Relaxed structures: amorphous Ge37As15Sb13Te35

A learned potential made each cell by melting and quenching, and DFT then relaxed it at 0 K.

A cell of the glass, with its volume free (15 As, 37 Ge, 13 Sb and 35 Te atoms), relaxed in r2SCAN+rVV10:
100
Lattice="14.3388 0 0 0 14.3388 0 0 0 14.3388" pbc="T T T"
As 1.595 5.665 0.024
Ge 3.325 8.795 0.245
Ge 8.777 13.78 0.321
As 13.855 2.533 0.506
Te 3.816 12.776 0.464
Ge 7.233 4.489 0.839
Ge 13.686 4.953 0.819
Te 6.914 9.887 0.928
Te 9.364 5.982 1.022
Ge 12.233 13.155 1.045
Ge 4.462 10.52 1.533
Te 11.42 10.663 1.462
As 10.548 0.542 1.806
Ge 5.799 1.152 1.797
Te 3.355 2.219 1.778
Sb 3.424 6.631 1.831
Te 0.375 13.484 1.88
Ge 8.025 12.062 2.009
Ge 13.833 9.242 2.398
Ge 12.738 6.155 2.821
Te 7.399 2.949 2.989
Sb 10.654 4.367 3.086
Ge 8.88 8.12 3.272
Sb 6.077 13.322 3.388
Ge 0.191 11.408 3.529
Ge 10.07 11.895 3.636
Te 6.422 7.052 3.784
Te 2.028 8.077 3.872
As 3.922 10.03 3.948
Te 13.368 1.727 4.101
Te 0.456 5.23 4.271
Sb 8.364 0.036 4.754
Ge 9.78 6.243 4.795
Ge 2.21 11.606 4.933
Ge 1.532 2.705 5.038
Te 2.74 14.155 5.127
Te 12.739 12.179 5.225
Ge 5.947 3.433 5.291
Te 9.156 10.052 5.348
Te 12.699 8.405 5.423
Ge 5.749 8.993 5.546
Ge 3.623 4.46 5.66
Sb 11.468 2.729 5.957
Ge 7.355 12.038 6.099
Sb 7.68 5.262 6.247
Ge 14.304 0.038 6.303
Te 6.603 1.257 6.649
Ge 11.391 6.463 6.656
Te 3.96 7.168 6.672
Sb 13.357 4.652 7.17
Ge 1.547 10.716 7.202
Ge 13.678 9.618 7.505
Te 11.693 0.394 7.611
Te 1.009 2.372 7.719
As 4.722 12.13 7.847
Te 4.313 3.739 8.135
As 11.591 10.717 8.2
Te 8.738 3.445 8.323
Te 8.582 13.115 8.288
Sb 3.234 0.018 8.353
Sb 5.955 6.18 8.428
As 9.823 7.316 8.366
Te 0.836 12.816 8.587
Sb 3.641 9.858 8.707
Te 7.022 9.238 8.848
Te 13.811 7.724 9.391
As 12.171 4.002 9.572
Ge 6.396 12.6 9.588
Ge 11.349 8.706 9.654
Ge 11.878 1.491 9.996
Sb 9.85 5.327 10.135
Te 5.983 0.745 10.45
Te 12.322 11.91 10.41
Te 3.421 6.483 10.93
As 9.596 1.144 10.981
As 9.672 11.567 11.007
As 13.81 0.483 11.256
As 13.885 4.709 11.3
Te 2.731 10.728 11.266
Ge 6.51 9.182 11.393
Sb 3.442 14.315 11.432
Te 2.747 2.834 11.701
Te 6.369 4.153 11.723
Ge 0.945 6.958 12.031
Te 6.713 11.697 12.07
Ge 4.142 8.689 12.193
Sb 10.714 9.41 12.228
Ge 0.146 2.562 12.444
Te 8.41 7.698 12.411
Ge 9.995 13.513 12.477
As 10.115 2.975 12.598
Te 12.311 5.871 13.025
Ge 12.285 14.081 13.077
Ge 7.84 2.831 13.497
As 5.322 5.468 13.777
Ge 1.323 12.4 13.842
As 6.761 0.693 13.908
Ge 3.369 3.903 14.123
Ge 11.574 1.769 14.249
Te 0.796 9.705 14.326

A cell of the glass, with its volume free (15 As, 37 Ge, 13 Sb and 35 Te atoms), relaxed in r2SCAN+rVV10:
100
Lattice="14.3572 0 0 0 14.3572 0 0 0 14.3572" pbc="T T T"
As 9.885 2.627 0.051
Te 4.697 8.062 0.116
Ge 3.574 2.519 0.251
Ge 2.155 4.601 0.368
Te 0.745 8.466 0.387
Sb 10.898 0.132 0.494
Ge 14.081 4.157 0.627
Ge 12.638 6.252 0.828
Te 11.669 10.625 0.799
Ge 7.621 3.172 0.971
As 8.396 5.528 1.004
Te 8.011 9.621 0.963
Ge 3.349 10.36 0.989
Ge 10.34 8.252 1.16
Ge 10.707 4.616 1.356
Te 5.344 12.211 1.52
Te 0.877 12.566 1.526
Te 8.354 13.57 1.526
Ge 2.94 6.52 1.763
Ge 6.613 7.465 1.923
Ge 13.98 10.242 1.976
Sb 3.312 0.602 2.155
Sb 13.602 2.323 2.568
Ge 7.618 1.456 2.747
Te 4.653 4.805 2.975
Ge 3.454 9.726 3.55
As 1.707 2.227 3.65
Te 12.953 6.647 3.553
Ge 10.252 4.148 3.752
Ge 1.288 6.358 3.845
Te 5.339 1.369 4.042
Te 9.456 9.688 4.076
Ge 0.426 12.541 4.146
As 5.278 8.151 4.194
Te 12.046 12.784 4.153
Te 9.657 1.678 4.332
Sb 5.965 12.278 4.264
As 14.017 10.154 4.509
Sb 8.392 5.939 4.661
Sb 12.719 4.066 4.778
As 1.641 8.659 4.774
Ge 6.922 9.846 4.802
As 3.449 11.763 4.966
Ge 0.924 0.469 5.203
Sb 4.152 4.501 5.793
Te 1.367 5.059 6.222
As 13.159 1.258 6.321
Sb 8.321 13.109 6.28
Te 7.455 3.966 6.417
As 4.488 7.145 6.388
Sb 10.482 6.966 6.55
As 10.133 9.593 6.673
Ge 12.482 13.25 6.689
Ge 2.355 8.292 7.205
Te 2.525 0.484 7.293
Sb 7.571 10.199 7.342
Te 3.875 10.621 7.297
Te 13.265 7.912 7.597
Te 0.126 11.816 7.589
Te 6.56 0.426 7.66
Te 10.989 2.701 7.978
Ge 6.284 7.777 7.985
Ge 0.272 1.352 8.289
Te 10.42 12.948 8.326
Ge 7.322 5.578 8.463
Te 9.733 6.154 9.138
Te 4.417 2.976 9.194
As 0.74 3.585 9.166
As 12.735 4.309 9.242
Ge 13.036 10.154 9.173
Ge 4.854 13.15 9.159
Ge 14.136 6.652 9.727
Ge 10.837 0.829 9.959
Te 4.839 8.295 10.114
Ge 6.508 4.095 10.235
Te 7.201 12.234 10.24
Te 13.443 0.163 10.284
Te 1.011 9.263 10.452
As 8.177 2.279 10.6
Ge 4.688 0.819 10.758
Ge 1.928 11.91 10.896
Te 9.371 9.494 11.146
Ge 1.072 3.094 11.602
Ge 12.026 4.095 11.626
Sb 6.492 9.985 11.849
Te 12.384 6.703 12.007
Ge 9.632 3.599 12.13
Ge 6.685 1.136 12.216
Te 2.289 5.363 12.227
Sb 5.771 5.368 12.437
Te 2.573 1.035 12.514
Te 10.129 13.279 12.469
Te 3.934 11.714 12.593
Sb 13.396 9.765 12.682
Te 14.244 12.414 12.742
As 8.487 5.71 12.897
Ge 10.003 7.801 12.965
Ge 7.435 13.134 12.993
As 13.453 2.688 13.061
Ge 5.839 2.945 13.674

A cell of the glass, with its volume free (15 As, 37 Ge, 13 Sb and 35 Te atoms), relaxed in r2SCAN+rVV10:
100
Lattice="14.4046 0 0 0 14.4046 0 0 0 14.4046" pbc="T T T"
Ge 12.673 0.177 0.04
Ge 4.53 4.652 0.11
Ge 8.942 0.055 0.455
As 12.105 2.54 0.62
Te 6.599 13.278 0.647
Te 10.277 7.766 0.695
As 1.95 7.935 0.677
Te 6.012 9.028 0.677
Te 1.854 3.123 0.94
Ge 1.237 0.003 1.378
Ge 5.459 1.134 1.368
Te 2.722 11.958 1.539
Ge 11.775 11.358 1.75
Ge 8.186 8.527 2.008
As 13.329 13.362 2.065
Ge 1.43 9.756 2.312
Te 6.803 3.014 2.611
Te 9.445 14.163 3.011
Te 3.541 1.068 3.164
As 7.325 6.584 3.224
Te 13.3 9.676 3.236
Te 10.703 4.456 3.268
Te 8.723 10.49 3.711
Sb 12.072 0.526 3.811
Te 14.334 2.704 3.801
Ge 4.257 3.654 3.812
As 4.995 9.992 4.133
Te 6.323 13.739 4.64
Ge 9.258 6.05 4.651
Te 2.518 9.253 4.666
Te 14.353 6.484 4.758
Ge 6.241 7.983 4.902
Ge 12.595 4.321 5.221
Ge 7.177 1.855 5.285
Sb 1.689 4.414 5.324
Sb 1.843 13.247 5.595
As 13.155 13.177 5.611
Ge 8.151 9.172 5.943
As 4.932 2.733 6.153
Te 4.405 6.655 6.166
Sb 11.772 10.968 6.271
Sb 10.39 7.81 6.422
Ge 4.461 13.196 6.413
Ge 5.132 10.869 6.459
Sb 8.55 13.071 6.464
Te 8.305 4.546 6.761
Te 10.854 1.87 6.971
Ge 1.499 0.967 7.272
As 0.31 3.149 7.303
Ge 5.701 4.724 7.328
Te 13.921 9.607 7.619
As 7.373 10.87 7.553
Ge 1.467 11.522 7.687
Ge 12.417 14.272 7.669
Sb 7.483 0.809 8.098
Ge 3.779 1.536 8.058
Te 3.435 9.867 8.242
Te 12.495 5.515 8.455
Ge 9.24 6.45 8.505
As 5.138 14.005 8.633
Te 10.901 12.354 8.738
Te 1.997 6.509 8.889
As 14.345 0.469 9.128
Ge 11.455 3.137 9.262
Te 7.145 7.832 9.265
Ge 1.502 3.989 9.358
Ge 9.023 9.842 9.624
Ge 5.259 4.603 9.779
Te 1.113 12.698 9.99
As 3.56 2.844 10.108
Ge 9.428 4.461 10.061
Ge 5.369 10.808 10.413
Ge 3.973 6.548 10.662
Sb 13.361 10.213 10.661
Sb 8.297 14.223 10.712
Sb 10.99 0.811 11.123
Ge 13.049 5.856 11.086
Te 11.037 8.464 11.137
Ge 7.202 3.974 11.169
Te 14.051 3.269 11.337
As 0.581 8.151 11.629
As 4.567 8.729 11.717
Te 7.87 10.933 11.77
Te 4.272 12.68 11.942
Ge 7.028 1.755 12.283
Te 10.588 5.22 12.341
Te 2.686 5.478 12.681
Ge 6.933 8.231 12.657
Ge 2.435 9.253 12.993
Ge 10.626 2.656 13.061
Te 0.471 14.33 13.075
Ge 2.154 11.757 13.248
Sb 10.685 13.207 13.24
Te 6.929 5.456 13.32
Te 4.47 2.068 13.47
Ge 10.436 9.936 13.457
Te 13.249 10.647 13.873
Sb 14.022 4.197 14.104
Sb 13.843 7.841 14.088
As 8.479 2.373 14.2

A cell of the glass, with its volume free (15 As, 37 Ge, 13 Sb and 35 Te atoms), relaxed in r2SCAN+rVV10:
100
Lattice="14.5108 0 0 0 14.5108 0 0 0 14.5108" pbc="T T T"
As 0.671 10.84 0.028
As 2.909 7.819 0.215
Te 9.852 0.742 0.376
Te 14.12 6.161 0.475
Ge 2.274 5.429 0.767
Ge 2.986 13.719 0.768
Te 3.167 1.829 0.924
Ge 9.447 11.969 1.073
Sb 5.39 7.76 1.164
Te 0.469 13.149 1.197
Sb 10.401 4.78 1.302
As 7.185 2.927 1.557
Ge 1.923 9.556 1.689
Te 6.751 13.535 1.971
Ge 10.959 2.33 2.111
Te 9.027 9.421 2.057
Sb 13.615 2.126 2.51
Ge 4.298 12.893 2.688
Sb 5.04 3.903 2.786
Ge 14.08 4.871 2.846
As 7.551 5.027 2.817
Te 14.228 8.89 2.919
Te 10.934 12.826 3.224
Te 3.877 10.371 3.31
Te 11.712 5.774 3.677
Ge 9.428 1.868 3.966
Ge 1.599 6.072 4.045
Ge 7.713 0.056 4.244
Sb 7.43 10.401 4.246
Te 3.588 14.26 4.767
As 8.177 3.828 4.875
Ge 9.03 12.492 4.907
Te 6.016 2.202 5.044
Te 2.268 3.699 5.028
Te 4.48 7.123 5.424
Ge 0.242 9.679 5.374
Ge 12.496 4.075 5.845
Te 11.181 1.627 5.903
Te 8.525 8.453 5.97
Te 12.148 9.593 5.961
Ge 4.508 4.566 6.224
Te 14.507 12.989 6.25
Te 0.297 7.01 6.317
Ge 2.829 9.988 6.64
Ge 2.564 12.53 6.559
Sb 0.189 1.251 6.894
Te 6.339 12.055 7.007
Te 10.185 12.785 7.176
Te 10.756 5.509 7.416
As 2.816 1.395 7.539
Sb 6.346 7.666 7.504
Sb 9.13 2.841 7.966
Ge 5.033 10.02 7.973
Te 6.583 1.371 8.18
As 14.37 4.318 8.521
Sb 12.895 10.385 8.513
As 3.409 13.746 8.531
Ge 1.396 6.223 8.684
Te 3.759 5.017 8.913
Sb 1.228 9.976 8.898
Ge 8.294 11.921 8.883
Ge 12.475 5.575 9.378
Sb 13.834 0.576 9.542
As 10.334 1.016 9.487
Ge 2.74 2.673 9.653
Ge 8.118 14.349 9.736
Ge 12.543 8.017 9.774
Te 9.89 8.166 10.11
Ge 1.521 13.701 10.078
Te 7.719 4.28 10.272
Te 5.207 10.87 10.528
Ge 1.718 7.932 10.584
Sb 0.33 3.012 10.779
As 0.618 11.608 10.931
Te 10.529 12.179 11.009
As 4.297 1.43 11.129
Te 5.938 7.223 11.234
Ge 10.68 2.255 11.548
Ge 9.5 5.921 11.508
Ge 11.602 4.59 11.558
Ge 7.262 9.475 11.948
Te 13.947 8.093 11.974
As 2.297 0.344 12.096
Te 7.324 0.2 12.254
Ge 8.323 2.604 12.353
As 3.692 9.215 12.356
Ge 9.935 9.974 12.451
As 12.533 12.919 12.58
Te 2.951 4.926 12.73
Ge 2.259 11.225 12.723
As 3.783 13.111 13.051
Ge 11.841 0.757 13.219
Ge 4.394 2.794 13.223
Ge 6.324 6.217 13.623
Te 8.822 7.135 13.761
Ge 6.64 3.733 13.854
Ge 12.441 4.381 13.957
Te 5.73 10.146 14.121
Sb 13.948 2.167 14.16
Te 11.89 11.185 14.478

A cell of the glass, with its volume free (15 As, 37 Ge, 13 Sb and 35 Te atoms), relaxed in r2SCAN+rVV10:
100
Lattice="14.4893 0 0 0 14.4893 0 0 0 14.4893" pbc="T T T"
Ge 5.473 10.37 0.145
Ge 0.098 6.894 0.455
As 4.192 0.628 0.572
Te 8.328 1.324 0.593
Ge 2.414 7.984 0.589
Te 0.055 0.552 0.69
Te 7.867 11.299 0.724
Sb 10.358 6.101 0.835
Ge 2.191 2.34 1.166
Sb 6.266 6.283 1.197
Te 12.548 8.268 1.413
Ge 3.469 10.016 1.662
Te 0.178 4.703 1.931
Te 3.567 5.977 1.875
Ge 2.069 12.056 1.896
Te 11.27 2.047 2.033
Ge 12.036 4.529 2.335
Sb 5.349 13.338 2.285
Te 14.171 11.673 2.835
Te 7.86 4.129 3.182
Te 9.476 13.107 3.353
Te 10.624 10.514 3.494
As 3.041 13.461 3.649
Ge 12.041 14.367 3.639
Te 6.831 0.751 3.72
Sb 3.823 9.235 4.18
Te 6.59 9.781 4.151
Te 0.117 1.885 4.277
Ge 12.423 8.065 4.3
As 12.239 5.457 4.663
Ge 9.398 2.71 4.925
As 4.099 3.326 4.862
Te 0.5 8.41 5.031
Ge 0.725 11.012 5.102
As 3.142 11.606 5.282
Ge 6.948 5.294 5.365
As 4.566 5.716 5.383
As 8.754 6.932 5.489
Ge 13.632 3.729 5.887
Ge 10.189 4.96 5.905
Ge 10.504 10.819 6.034
Te 11.191 0.582 6.142
Te 6.008 14.201 6.367
Te 1.113 5.383 6.485
Ge 5.441 2.228 6.629
Ge 2.43 3.138 6.679
As 7.621 3.292 6.666
Ge 6.902 9.687 6.747
Sb 1.039 0.848 6.762
As 8.383 11.606 7.004
Ge 11.848 12.661 6.964
Te 11.637 8.744 7.192
Te 14.313 12.082 7.325
As 3.239 8.692 7.546
Ge 8.131 7.769 7.697
Ge 4.049 6.143 7.886
As 4.981 10.343 8.123
Sb 13.234 2.178 8.16
Te 10.712 4.928 8.523
Te 4.102 3.073 8.731
Ge 5.193 12.842 8.793
Sb 8.196 3.869 9.23
Te 6.516 6.305 9.17
As 9.899 8.634 9.206
As 9.069 10.984 9.263
Ge 10.927 12.622 9.258
Te 9.57 0.309 9.383
Te 0.372 4.196 9.608
Te 14.249 9.021 9.636
Te 2.761 13.121 9.567
Ge 2.318 8.674 9.827
As 5.914 9.582 10.333
Te 3.035 6.302 10.893
Te 14.082 0.101 10.969
Ge 3.11 0.93 11.137
Sb 6.692 12.082 11.083
Te 5.894 1.13 11.244
Ge 12.432 12.555 11.206
Ge 3.68 9.953 11.478
Ge 13.193 10.228 11.766
Te 10.218 2.886 11.915
Ge 9.059 0.381 12.083
Sb 8.029 7.984 12.061
Sb 14.424 3.623 12.347
Sb 14.082 6.499 12.343
Sb 11.182 6.441 12.527
Sb 8.979 10.576 12.701
Ge 4.661 11.804 12.782
As 3.664 7.897 12.912
Ge 12.731 1.239 13.127
Ge 3.394 13.859 13.08
Te 2.619 3.406 13.206
Ge 11.401 9.095 13.301
Te 11.087 13.332 13.314
Te 6.401 4.384 13.457
Ge 5.975 8.106 13.739
Te 0.419 10.681 13.665
Ge 6.047 1.701 13.802
Ge 9.052 3.727 14.152
Ge 1.442 13.033 14.23

A cell of the glass, with its volume free (15 As, 37 Ge, 13 Sb and 35 Te atoms), relaxed in r2SCAN+rVV10:
100
Lattice="14.4815 0 0 0 14.4815 0 0 0 14.4815" pbc="T T T"
Ge 6.802 1.578 0.001
Te 5.435 5.872 0.004
Ge 7.876 8.217 0.109
Ge 7.211 4.009 0.672
Te 5.533 9.461 0.849
As 2.209 3.731 0.946
As 10.028 1.545 1.188
Ge 12.476 1.668 1.53
Te 13 4.356 1.484
Te 1.655 7.607 1.574
Te 9.524 9.875 1.619
Sb 11.278 7.615 1.748
Ge 6.826 11.665 1.697
Te 1.032 11.916 1.661
Ge 3.53 5.642 1.809
As 9.802 13.654 1.779
Sb 4.311 12.602 2.238
As 12.069 12.744 2.245
Sb 3.796 1.015 2.411
As 6.536 1.282 2.592
As 0.679 3.685 2.848
Ge 1.05 14.292 2.862
Ge 7.564 3.453 3.091
Te 13.15 9.232 3.175
As 9.956 2.844 3.355
Te 7.731 7.083 3.402
As 13.089 0.164 3.462
Ge 1.191 5.946 3.65
Ge 7.572 14.184 4.182
As 3.516 5.598 4.316
As 2.301 9.673 4.565
Ge 3.75 11.704 4.698
Sb 7.836 11.225 4.801
As 9.465 1.1 5.039
Ge 2.17 13.569 5.044
Sb 6.619 5.066 5.051
Ge 4.069 7.936 5.35
Ge 8.312 8.584 5.473
Ge 11.283 13.789 5.505
Te 3.697 1.148 5.571
Ge 12.697 8.371 5.579
As 10.726 5.339 5.717
Te 13.317 2.428 5.81
Te 14.268 6.246 5.83
Te 13.682 11.801 5.796
Ge 5.942 14.379 6.091
Ge 10.465 7.689 6.41
Te 9.9 11.723 6.636
Sb 5.607 11.764 6.645
Ge 8.659 4.643 6.722
Ge 1.554 9.392 6.897
Ge 0.987 13.158 7.137
Ge 8.973 2.3 7.156
As 2.505 7.155 7.308
Te 6.576 7.765 7.361
As 13.635 9.753 7.393
Ge 12.14 0.695 7.469
Sb 12.321 4.356 7.651
Ge 6.781 1.466 7.843
Te 5.233 3.588 7.925
Te 1.559 2.402 8.548
Te 2.412 11.358 8.539
Ge 14.358 0.349 8.612
Ge 8.33 6.239 8.621
As 10.79 2.309 8.785
Sb 9.984 8.308 8.991
Ge 3.331 7.487 9.623
Ge 0.613 4.809 9.653
Te 12.496 7.284 9.688
Te 7.866 12.615 9.761
Ge 10.382 13.598 9.752
Ge 6.845 0.508 10.095
Te 4.392 14.059 10.134
Te 11.777 11.443 10.482
Ge 5.309 3.551 10.596
Te 5.318 8.977 10.703
Te 7.138 5.619 10.94
Ge 0.895 11.112 10.915
Ge 2.544 1.471 11.038
Te 3.15 5.185 11.04
Te 1.215 8.239 11.033
Te 0.512 14.111 11.043
Sb 9.318 3.863 11.594
Ge 5.494 11.868 11.585
Te 13.596 3.977 11.793
Ge 11.712 6.026 11.941
Ge 7.891 1.6 12.141
Te 10.302 0.405 12.227
Te 8.437 9.427 12.169
Te 2.914 11.609 12.784
Sb 3.582 8.857 12.995
Sb 10.825 10.581 13.048
Te 12.858 7.854 13.821
Te 6.956 13.068 13.796
Ge 9.586 12.882 13.87
Te 13.933 0.928 14.009
Te 4.253 1.238 13.975
Sb 0.564 5.563 14.027
Te 9.491 4.949 14.209
Sb 13.414 12.675 14.428
